Relaxed structures from a DFT study of Cl on O's site in a stack of orthorhombic Hf0.5Zr0.5O2 between TiN(111) electrodes with 5.6 more O per nm²

They can include metastable forms and reference structures, such as a clean host or a free molecule. Learned potentials proposed many of the starting structures, and made any amorphous part.

A periodic cell (ClHf36N60O161Ti80Zr36, net moment 1 μB), relaxed in r2SCAN:
374
Lattice="15.1531 0 0 0 10.5307 0 -0.4786 1.3889 25.1728" pbc="T T T"
Ti 1.71 2.499 0.027
Ti 7.688 2.519 0.017
Ti 4.662 2.569 0.018
Ti 9.173 5.088 0.035
Ti 6.151 5.197 -0.001
Ti 12.283 5.245 0.019
Ti 1.687 7.777 0.044
Ti 4.64 7.844 0.012
Ti 7.724 7.8 0.009
Ti 10.72 7.817 0.026
Ti 9.18 10.344 0.045
Ti 3.163 10.366 0.049
Ti 3.198 5.125 0.069
N 12.24 3.454 1.002
N 1.655 0.771 1.126
N 4.674 0.79 1.118
N 7.687 0.778 1.13
N 10.708 0.771 1.1
N 13.765 0.84 1.05
N 0.173 3.437 1.073
N 6.183 3.434 1.113
N 1.638 6.029 1.114
N 7.69 6.043 1.123
N 10.736 6.018 1.073
N 4.68 6.072 1.138
N 13.773 6.088 1.115
N 0.124 8.702 1.074
N 6.189 8.695 1.107
N 12.263 8.72 1.081
N 3.177 3.401 1.164
N 9.179 3.376 1.164
N 9.21 8.641 1.16
N 3.163 8.664 1.171
Ti 13.78 4.314 2.241
Ti 0.11 1.669 2.274
Ti 3.151 1.665 2.301
Ti 6.184 1.675 2.304
Ti 9.214 1.653 2.3
Ti 12.269 1.692 2.251
Ti 1.65 4.294 2.29
Ti 4.687 4.288 2.327
Ti 7.679 4.28 2.321
Ti 10.719 4.277 2.272
Ti 0.107 6.942 2.292
Ti 3.179 6.942 2.317
Ti 6.186 6.94 2.301
Ti 9.217 6.927 2.3
Ti 12.265 6.953 2.293
Ti 1.652 9.566 2.294
Ti 4.673 9.552 2.317
Ti 7.696 9.55 2.319
Ti 10.725 9.557 2.283
Ti 13.767 9.6 2.261
N 1.633 2.548 3.532
N 10.738 2.545 3.525
N 13.766 2.56 3.505
N 0.121 5.185 3.518
N 3.154 5.178 3.547
N 9.213 5.164 3.543
N 12.254 5.188 3.509
N 1.629 7.813 3.533
N 10.741 7.809 3.536
N 13.767 7.827 3.521
N 9.207 10.43 3.549
N 0.121 10.457 3.522
N 12.256 10.465 3.505
N 4.675 2.531 3.562
N 7.7 2.525 3.567
N 6.183 5.163 3.559
N 4.676 7.805 3.564
N 7.701 7.792 3.564
N 3.16 10.447 3.55
N 6.183 10.43 3.557
Ti 12.262 3.445 4.748
Ti 1.627 0.804 4.777
Ti 4.682 0.781 4.804
Ti 7.68 0.762 4.816
Ti 10.731 0.795 4.77
Ti 13.767 0.793 4.766
Ti 0.113 3.44 4.764
Ti 3.152 3.424 4.793
Ti 6.195 3.389 4.824
Ti 9.223 3.432 4.787
Ti 4.672 6.04 4.79
Ti 7.687 6.022 4.809
Ti 1.624 6.067 4.779
Ti 10.727 6.054 4.774
Ti 13.775 6.051 4.779
Ti 0.113 8.704 4.773
Ti 3.143 8.691 4.791
Ti 6.194 8.659 4.816
Ti 9.216 8.687 4.785
Ti 12.268 8.714 4.755
N 12.258 1.696 5.944
N 1.625 4.322 5.937
N 10.741 4.333 5.923
N 12.261 6.96 5.944
N 1.634 9.595 5.943
N 10.746 9.602 5.903
N 6.178 1.616 6.034
N 0.126 1.674 5.973
N 3.155 1.694 5.954
N 9.225 1.652 5.968
N 4.65 4.279 5.972
N 7.71 4.257 6.017
N 13.759 4.315 5.958
N 0.129 6.938 5.974
N 6.166 6.879 6.007
N 9.229 6.92 5.975
N 3.145 6.956 5.951
N 7.706 9.526 6.02
N 4.649 9.557 5.963
N 13.757 9.589 5.963
Ti 1.671 2.588 7.039
Ti 10.753 2.607 7.017
Ti 13.767 2.585 7.05
Ti 3.119 5.21 7.029
Ti 12.21 5.194 7.018
Ti 1.663 7.858 7.045
Ti 10.757 7.897 7.017
Ti 3.129 10.488 7.048
Ti 12.201 10.464 7.028
Ti 7.713 2.48 7.083
Ti 4.647 2.556 7.086
Ti 6.165 5.101 7.074
Ti 0.133 5.176 7.066
Ti 9.247 5.175 7.071
Ti 7.691 7.739 7.084
Ti 4.647 7.846 7.059
Ti 13.772 7.845 7.054
Ti 6.151 10.339 7.108
Ti 0.137 10.443 7.056
Ti 9.269 10.418 7.059
O 10.736 0.865 8.248
O 10.788 6.172 8.226
O 1.612 0.86 8.315
O 3.152 3.494 8.28
O 12.277 3.489 8.342
O 1.63 6.109 8.328
O 3.158 8.76 8.288
O 12.281 8.758 8.334
O 6.184 8.529 8.407
O 9.336 8.598 8.419
O 4.552 0.639 8.545
O 7.511 0.657 8.549
O 13.97 0.799 8.526
O 6.344 3.249 8.538
O 9.343 3.273 8.483
O -0.037 3.43 8.521
O 4.542 5.883 8.5
O 7.481 5.872 8.462
O 13.974 6.068 8.544
O -0.024 8.697 8.541
Hf 0.481 1.776 9.773
Hf 8.015 4.183 9.802
Hf 13.438 4.424 9.807
Hf 5.809 6.866 9.817
Hf 0.507 7.029 9.791
Hf 8.15 9.548 9.838
Hf 13.496 9.656 9.765
Hf 5.896 1.532 9.889
Hf 10.658 1.974 9.972
Hf 3.316 4.578 10.015
Hf 10.667 7.155 9.991
Hf 3.346 9.833 10.031
O 9.326 5.705 10.429
O 7.374 7.827 10.539
O 1.85 3.17 10.647
O 12.109 11.053 10.6
O 12.1 5.811 10.672
O 1.893 8.424 10.656
O 9.369 11.063 10.738
O 4.609 3.137 10.772
O 4.673 8.418 10.818
O 1.947 0.626 10.852
O 12.022 3.247 10.864
O 1.934 5.889 10.878
O 12.094 8.479 10.873
O 7.138 2.678 10.979
O 6.806 5.364 10.993
O 14.519 3.185 11.13
O 9.531 8.602 11.126
O 6.833 10.542 11.06
O 14.603 11.062 11.126
O 9.449 3.219 11.173
O 14.602 5.811 11.156
O 4.476 5.919 11.226
O 14.57 8.435 11.164
O 4.493 0.656 11.254
Zr 8.271 6.762 12.049
Zr 10.897 9.968 12.027
Zr 13.07 1.889 12.114
Zr 3.092 2.11 12.078
Zr 3.13 7.377 12.128
Zr 0.928 4.537 12.175
Zr 10.729 4.638 12.185
Zr 13.141 7.171 12.153
Zr 0.935 9.811 12.165
Zr 8.389 1.645 12.355
Zr 5.545 4.306 12.418
O 10.419 6.653 12.366
Zr 5.509 9.62 12.505
O 6.663 8.04 13.014
O 1.68 3.056 13.442
O 11.878 3.15 13.401
O 12.449 5.625 13.364
O 2.156 5.837 13.441
O 1.645 8.318 13.437
O 11.893 8.44 13.418
O 12.345 10.924 13.392
O 2.124 11.106 13.441
O 6.867 3.03 13.483
O 7.185 5.606 13.482
O 9.662 10.536 13.614
O 7.072 10.956 13.623
O 4.315 2.679 13.693
O 4.262 7.936 13.822
O 14.228 2.418 13.869
O -0.162 5.052 13.942
O 14.215 7.684 13.92
O -0.214 10.325 13.904
O 9.24 2.556 13.975
O 4.767 5.254 14.06
O 4.681 10.533 14.146
Cl 8.962 7.824 14.245
O 9.98 5.031 14.257
Hf 10.951 1.592 14.524
Hf 13.293 4.145 14.646
Hf 3.064 4.254 14.646
Hf 11.117 6.719 14.619
Hf 0.736 1.551 14.709
Hf 8.168 4.201 14.729
Hf 0.761 6.82 14.709
Hf 5.945 6.913 14.66
Hf 3.007 9.496 14.677
Hf 13.255 9.456 14.686
Hf 5.773 1.666 14.773
Hf 8.338 10.033 15.131
O 11.839 2.94 15.901
O 12.326 5.593 15.893
O 11.881 8.216 15.931
O 6.797 8.46 15.886
O 12.152 10.869 15.908
O 1.754 2.972 15.957
O 6.776 3.081 16.013
O 2.137 5.6 15.972
O 7.216 5.701 15.982
O 1.748 8.22 15.97
O 2.071 10.864 15.993
O 9.601 0.908 16.134
O 7.02 11.076 16.163
O 4.135 3.731 16.399
O 14.245 3.671 16.445
O -0.305 1.03 16.45
O 4.721 1.145 16.541
O 9.151 3.67 16.547
O -0.23 6.324 16.477
O 4.842 6.442 16.481
O 9.947 6.403 16.531
O 4.061 9.011 16.472
O 14.239 8.969 16.468
O 9.168 9.024 16.695
Zr 13.206 1.941 17.207
Zr 10.842 4.599 17.154
Zr 5.766 4.652 17.241
Zr 13.255 7.196 17.223
Zr 3.082 1.979 17.302
Zr 8.122 2.031 17.344
Zr 0.747 4.574 17.255
Zr 3.143 7.215 17.268
Zr 8.212 7.22 17.253
Zr 0.732 9.84 17.302
Zr 5.684 9.847 17.305
Zr 10.92 9.824 17.281
O 12.209 5.843 18.435
O 11.827 3.21 18.463
O 7.154 5.904 18.542
O 11.867 8.469 18.495
O 12.195 11.119 18.514
O 1.752 3.274 18.586
O 6.81 3.282 18.586
O 2.097 5.881 18.562
O 1.772 8.516 18.586
O 6.796 8.525 18.557
O 2.063 11.17 18.593
O 7.145 11.154 18.621
O 14.25 2.528 18.93
O 9.818 5.144 18.924
O 9.193 2.53 19.029
O 4.14 2.588 19.044
O -0.314 5.192 18.963
O 4.721 5.211 18.974
O 9.175 7.795 19.044
O 14.262 7.837 18.96
O 4.169 7.855 19.013
O -0.305 10.444 19.043
O 4.712 10.47 19.047
O 9.815 10.458 18.956
Hf 13.158 4.268 19.698
Hf 10.88 6.877 19.728
Hf 0.69 1.674 19.836
Hf 5.8 1.671 19.817
Hf 10.861 1.655 19.792
Hf 3.104 4.299 19.844
Hf 8.221 4.311 19.831
Hf 0.713 6.907 19.776
Hf 5.822 6.93 19.785
Hf 8.175 9.541 19.805
Hf 13.185 9.517 19.794
Hf 3.109 9.536 19.859
O 12.175 5.592 20.946
O 11.849 2.975 21.046
O 11.809 8.237 21.036
O 7.096 5.578 21.089
O 7.109 10.839 21.123
O 12.195 10.92 21.125
O 1.699 2.977 21.176
O 6.769 2.979 21.197
O 2.066 5.622 21.16
O 1.677 8.246 21.183
O 6.795 8.214 21.194
O 2.118 10.87 21.183
O 14.224 3.62 21.327
O 9.7 6.23 21.3
O -0.351 6.334 21.406
O 4.716 6.276 21.403
O 9.737 11.514 21.402
O 4.12 3.642 21.549
O 9.224 3.609 21.469
O 9.206 8.891 21.494
O 14.152 8.959 21.452
O -0.316 11.534 21.528
O 4.751 11.563 21.459
O 4.123 8.869 21.558
Zr 10.819 9.804 22.234
Zr 3.14 1.925 22.277
Zr 8.196 1.907 22.253
Zr 10.843 4.663 22.305
Zr 3.127 7.1 22.322
Zr 8.219 7.094 22.287
Zr 0.603 9.789 22.28
Zr 13.278 2.063 22.356
Zr 0.46 4.686 22.36
Zr 5.685 4.68 22.404
Zr 5.682 9.913 22.409
Zr 13.254 7.226 22.51
O 11.695 6.244 23.318
O 14.051 5.455 23.603
O 11.818 3.178 23.734
O 11.826 8.754 23.731
O -0.319 2.995 23.813
O 9.542 5.304 23.793
O 7.006 5.824 23.756
O -0.273 8.38 23.821
O 7.159 11 23.795
O 5.702 3.182 23.905
O 1.443 5.696 23.9
O 4.205 5.705 23.85
O 5.7 8.46 23.928
O 1.206 10.902 23.931
O 4.199 10.947 23.867
O 13.296 11.138 23.878
O 8.636 2.843 24.004
O 2.709 2.968 23.98
O 8.699 8.181 23.983
O 2.693 8.272 23.967
O 10.2 10.886 23.956
Ti 13.366 3.992 25.082
Ti -0.373 6.608 25.102
Ti 13.288 9.213 25.106
Ti -0.318 11.872 25.147
Ti 11.754 11.866 25.149
Ti 10.159 3.905 25.169
Ti 5.699 11.844 25.163

A periodic cell (ClHf36N60O161Ti80Zr36, net moment 1 μB), relaxed in r2SCAN:
374
Lattice="15.1531 0 0 0 10.5307 0 -0.4786 1.3889 25.1728" pbc="T T T"
Ti 1.71 2.502 0.027
Ti 7.686 2.525 0.015
Ti 4.661 2.574 0.014
Ti 9.174 5.093 0.034
Ti 12.282 5.25 0.018
Ti 1.687 7.78 0.042
Ti 4.641 7.849 0.01
Ti 7.723 7.804 0.007
Ti 10.719 7.822 0.022
Ti 9.181 10.349 0.04
Ti 3.162 10.371 0.045
Ti 3.198 5.128 0.068
N 13.765 0.843 1.048
N 12.241 3.459 0.998
N 1.655 0.774 1.126
N 4.674 0.794 1.116
N 7.687 0.783 1.126
N 10.708 0.777 1.096
N 0.174 3.44 1.072
N 6.182 3.439 1.113
N 1.639 6.032 1.113
N 7.69 6.048 1.12
N 10.737 6.023 1.072
N 4.68 6.077 1.138
N 13.773 6.092 1.111
N 0.125 8.706 1.073
N 6.188 8.701 1.106
N 12.263 8.725 1.077
N 3.177 3.404 1.164
N 9.178 3.38 1.16
N 9.209 8.646 1.157
N 3.164 8.668 1.169
Ti 12.268 1.696 2.248
Ti 13.781 4.318 2.238
Ti 0.109 1.671 2.273
Ti 3.151 1.667 2.301
Ti 6.184 1.68 2.303
Ti 9.215 1.658 2.297
Ti 1.651 4.298 2.291
Ti 4.688 4.292 2.327
Ti 7.679 4.285 2.319
Ti 10.718 4.28 2.268
Ti 0.107 6.945 2.288
Ti 3.179 6.945 2.318
Ti 6.185 6.944 2.299
Ti 9.217 6.931 2.298
Ti 12.265 6.957 2.289
Ti 1.653 9.569 2.293
Ti 4.673 9.556 2.317
Ti 7.696 9.555 2.316
Ti 10.724 9.562 2.28
Ti 13.767 9.604 2.259
N 10.737 2.548 3.523
N 1.635 2.55 3.531
N 13.766 2.562 3.503
N 0.123 5.188 3.518
N 3.156 5.182 3.549
N 9.211 5.166 3.542
N 12.254 5.19 3.504
N 1.63 7.816 3.533
N 10.741 7.813 3.532
N 13.766 7.83 3.518
N 9.208 10.434 3.546
N 0.122 10.459 3.522
N 12.255 10.468 3.503
N 4.676 2.536 3.561
N 7.7 2.529 3.566
N 6.183 5.167 3.56
N 4.678 7.81 3.566
N 7.701 7.796 3.562
N 3.16 10.449 3.551
N 6.184 10.433 3.557
Ti 12.262 3.446 4.742
Ti 1.629 0.809 4.777
Ti 4.68 0.787 4.801
Ti 7.681 0.762 4.814
Ti 10.732 0.797 4.771
Ti 13.768 0.792 4.767
Ti 0.114 3.437 4.764
Ti 3.154 3.426 4.795
Ti 6.198 3.39 4.827
Ti 9.222 3.434 4.785
Ti 7.683 6.025 4.811
Ti 1.627 6.071 4.776
Ti 4.673 6.05 4.793
Ti 10.726 6.056 4.769
Ti 13.776 6.053 4.774
Ti 0.111 8.704 4.773
Ti 3.147 8.694 4.795
Ti 6.197 8.658 4.821
Ti 9.217 8.692 4.781
Ti 12.265 8.715 4.751
N 3.154 1.697 5.946
N 12.256 1.695 5.943
N 1.627 4.321 5.941
N 10.744 4.332 5.916
N 3.15 6.963 5.948
N 12.257 6.962 5.937
N 1.631 9.594 5.946
N 10.74 9.606 5.906
N 6.178 1.623 6.029
N 0.127 1.676 5.973
N 9.229 1.651 5.968
N 4.653 4.283 5.978
N 7.707 4.261 6.025
N 13.762 4.314 5.952
N 0.128 6.942 5.973
N 6.172 6.89 6.012
N 9.227 6.918 5.97
N 7.706 9.529 6.015
N 4.655 9.557 5.976
N 13.756 9.587 5.961
Ti 1.674 2.58 7.044
Ti 10.754 2.612 7.021
Ti 13.763 2.584 7.044
Ti 3.118 5.224 7.033
Ti 12.215 5.193 7.009
Ti 1.669 7.849 7.041
Ti 13.762 7.843 7.05
Ti 10.752 7.896 7.011
Ti 3.127 10.497 7.042
Ti 12.203 10.46 7.027
Ti 4.641 2.548 7.084
Ti 7.722 2.474 7.084
Ti 6.159 5.121 7.075
Ti 0.132 5.18 7.06
Ti 9.26 5.165 7.065
Ti 4.645 7.83 7.075
Ti 7.706 7.751 7.082
Ti 0.132 10.447 7.058
Ti 6.165 10.366 7.103
Ti 9.253 10.419 7.069
O 10.736 0.859 8.247
O 10.787 6.16 8.208
O 1.616 0.847 8.333
O 3.154 3.496 8.278
O 12.286 3.5 8.323
O 1.625 6.107 8.328
O 12.26 8.739 8.337
O 3.153 8.764 8.278
O 9.31 8.575 8.435
O 4.547 0.648 8.526
O 7.522 0.651 8.538
O 13.952 0.796 8.53
O 6.351 3.262 8.536
O 9.345 3.267 8.482
O -0.044 3.425 8.519
O 4.52 5.906 8.508
O 7.439 5.913 8.503
O 13.975 6.06 8.541
O 6.303 8.546 8.49
O -0.05 8.697 8.538
Hf 0.451 1.773 9.778
Hf 8 4.158 9.793
Hf 13.436 4.4 9.8
Hf 5.837 6.848 9.821
Hf 0.48 7.027 9.78
Hf 8.044 9.484 9.849
Hf 13.465 9.651 9.775
Hf 5.869 1.554 9.885
Hf 10.618 1.921 9.986
Hf 3.302 4.591 10.007
Hf 10.68 7.155 9.963
Hf 3.293 9.859 10.007
O 9.303 5.724 10.392
O 1.83 3.183 10.634
O 12.105 5.781 10.64
O 1.846 8.449 10.644
O 12.062 11.024 10.626
O 9.308 11.016 10.745
O 4.602 3.166 10.772
O 12.007 3.202 10.848
O 4.601 8.434 10.78
O 1.9 0.643 10.87
O 1.925 5.909 10.871
O 7.166 7.908 10.873
O 12.056 8.48 10.876
O 7.141 2.659 10.973
O 6.819 5.339 10.991
O 6.742 10.539 10.993
O 14.498 3.16 11.136
O 9.469 8.531 11.103
O 14.562 11.043 11.124
O 4.436 0.691 11.231
O 9.447 3.224 11.169
O 14.596 5.797 11.152
O 4.479 5.937 11.221
O 14.533 8.419 11.154
Zr 8.354 6.699 12.031
Zr 13.035 1.859 12.127
Zr 3.065 2.131 12.07
Zr 13.114 7.156 12.138
Zr 3.094 7.39 12.088
Zr 10.822 9.942 12.057
Zr 0.925 4.546 12.179
Zr 10.767 4.604 12.179
Zr 0.907 9.816 12.174
O 10.491 6.63 12.315
Zr 8.408 1.682 12.376
Zr 5.515 4.351 12.426
Zr 5.426 9.661 12.456
O 1.669 3.059 13.444
O 11.858 3.112 13.405
O 12.484 5.579 13.351
O 2.145 5.85 13.434
O 1.648 8.325 13.435
O 11.886 8.414 13.419
O 12.272 10.902 13.401
O 2.1 11.109 13.442
O 6.871 3.165 13.491
O 7.111 5.77 13.458
O 6.788 8.527 13.511
O 6.968 11.131 13.51
O 4.318 2.706 13.659
O 4.306 7.946 13.712
O 9.548 10.47 13.654
O 14.221 2.391 13.856
O 14.21 7.662 13.897
O -0.239 10.325 13.896
O 9.211 2.536 14.043
O -0.148 5.031 13.966
O 4.732 5.274 14.068
O 4.65 10.565 14.127
O 10.013 5.006 14.234
Cl 9.034 7.637 14.275
Hf 10.905 1.563 14.605
Hf 13.302 4.103 14.649
Hf 11.196 6.684 14.633
Hf 0.733 1.55 14.716
Hf 3.05 4.255 14.651
Hf 8.174 4.257 14.737
Hf 0.75 6.818 14.713
Hf 5.876 6.937 14.728
Hf 13.241 9.443 14.684
Hf 3.011 9.502 14.672
Hf 5.757 1.731 14.787
Hf 7.944 9.733 14.79
O 11.872 2.928 15.897
O 12.358 5.56 15.906
O 11.905 8.191 15.923
O 12.181 10.828 15.914
O 1.774 2.958 15.957
O 6.817 3.048 16.02
O 2.138 5.589 15.977
O 7.198 5.683 15.979
O 1.766 8.211 15.966
O 6.755 8.342 16.04
O 2.082 10.853 15.989
O 7.058 10.99 16.058
O 9.793 1.072 16.349
O 14.271 3.644 16.439
O 4.178 3.697 16.359
O 4.102 8.992 16.427
O 14.269 8.95 16.44
O -0.294 1.022 16.455
O 9.135 3.733 16.549
O -0.221 6.322 16.488
O 4.817 6.407 16.482
O 9.987 6.405 16.547
O 9.105 9.1 16.513
O 4.753 1.135 16.554
Zr 13.204 1.913 17.219
Zr 10.845 4.589 17.165
Zr 13.261 7.206 17.233
Zr 8.252 7.252 17.25
Zr 10.819 9.834 17.229
Zr 3.098 1.973 17.303
Zr 8.201 1.972 17.29
Zr 0.743 4.569 17.257
Zr 5.793 4.624 17.258
Zr 3.142 7.221 17.274
Zr 0.73 9.836 17.3
Zr 5.712 9.856 17.326
O 12.227 5.844 18.441
O 11.839 3.21 18.462
O 7.171 5.923 18.532
O 11.868 8.483 18.475
O 12.189 11.12 18.52
O 1.767 3.276 18.58
O 6.812 3.291 18.595
O 2.108 5.888 18.57
O 1.784 8.521 18.585
O 6.812 8.545 18.612
O 2.072 11.171 18.592
O 7.138 11.168 18.573
O 14.259 2.535 18.933
O 9.836 5.155 18.934
O 9.192 2.537 19.025
O 4.15 2.602 19.032
O -0.303 5.194 18.973
O 4.733 5.218 18.975
O 9.222 7.842 18.987
O 4.187 7.872 19
O 14.274 7.851 18.957
O -0.305 10.452 19.033
O 4.715 10.485 19.044
O 9.804 10.457 18.964
Hf 13.163 4.271 19.7
Hf 10.902 6.893 19.713
Hf 0.698 1.677 19.832
Hf 5.817 1.69 19.798
Hf 10.86 1.659 19.776
Hf 3.109 4.31 19.842
Hf 8.225 4.313 19.809
Hf 0.718 6.914 19.778
Hf 5.838 6.938 19.783
Hf 13.169 9.529 19.772
Hf 8.183 9.56 19.822
Hf 3.116 9.546 19.858
O 11.846 2.986 21.038
O 12.193 5.61 20.95
O 11.813 8.251 21.028
O 7.107 5.585 21.083
O 7.113 10.861 21.103
O 12.199 10.932 21.128
O 1.704 2.985 21.171
O 6.767 2.991 21.201
O 2.074 5.629 21.167
O 6.8 8.22 21.221
O 1.684 8.254 21.181
O 2.12 10.876 21.181
O 14.222 3.628 21.336
O 9.712 6.252 21.286
O -0.34 6.343 21.411
O 4.724 6.282 21.401
O 14.151 8.968 21.441
O 9.737 11.518 21.397
O 4.758 11.572 21.45
O 4.124 3.65 21.546
O 9.224 3.621 21.466
O 9.214 8.889 21.492
O -0.312 11.544 21.525
O 4.129 8.876 21.555
Zr 8.203 1.925 22.246
Zr 10.823 9.814 22.23
Zr 3.149 1.93 22.272
Zr 13.274 2.066 22.348
Zr 10.844 4.68 22.291
Zr 3.138 7.11 22.319
Zr 8.229 7.09 22.293
Zr 0.598 9.793 22.272
Zr 0.464 4.692 22.361
Zr 5.693 4.683 22.393
Zr 5.69 9.922 22.401
Zr 13.254 7.233 22.5
O 11.694 6.256 23.318
O 14.047 5.461 23.601
O 11.82 3.185 23.729
O 11.829 8.764 23.726
O -0.314 3.001 23.818
O 9.537 5.318 23.781
O 4.201 5.713 23.849
O 7.002 5.823 23.758
O -0.273 8.386 23.817
O 7.159 11.005 23.787
O 5.7 3.19 23.905
O 1.434 5.695 23.912
O 5.697 8.471 23.93
O 1.203 10.902 23.931
O 4.199 10.955 23.864
O 13.298 11.146 23.877
O 8.637 2.852 24.003
O 2.71 2.971 23.978
O 8.699 8.189 23.986
O 2.695 8.274 23.968
O 10.201 10.893 23.955
Ti 13.367 3.995 25.078
Ti -0.369 6.61 25.099
Ti 13.29 9.216 25.103
Ti -0.317 11.875 25.145
Ti 11.755 11.873 25.146
Ti 10.159 3.911 25.161
Ti 5.669 6.589 25.17
Ti 5.698 11.848 25.159
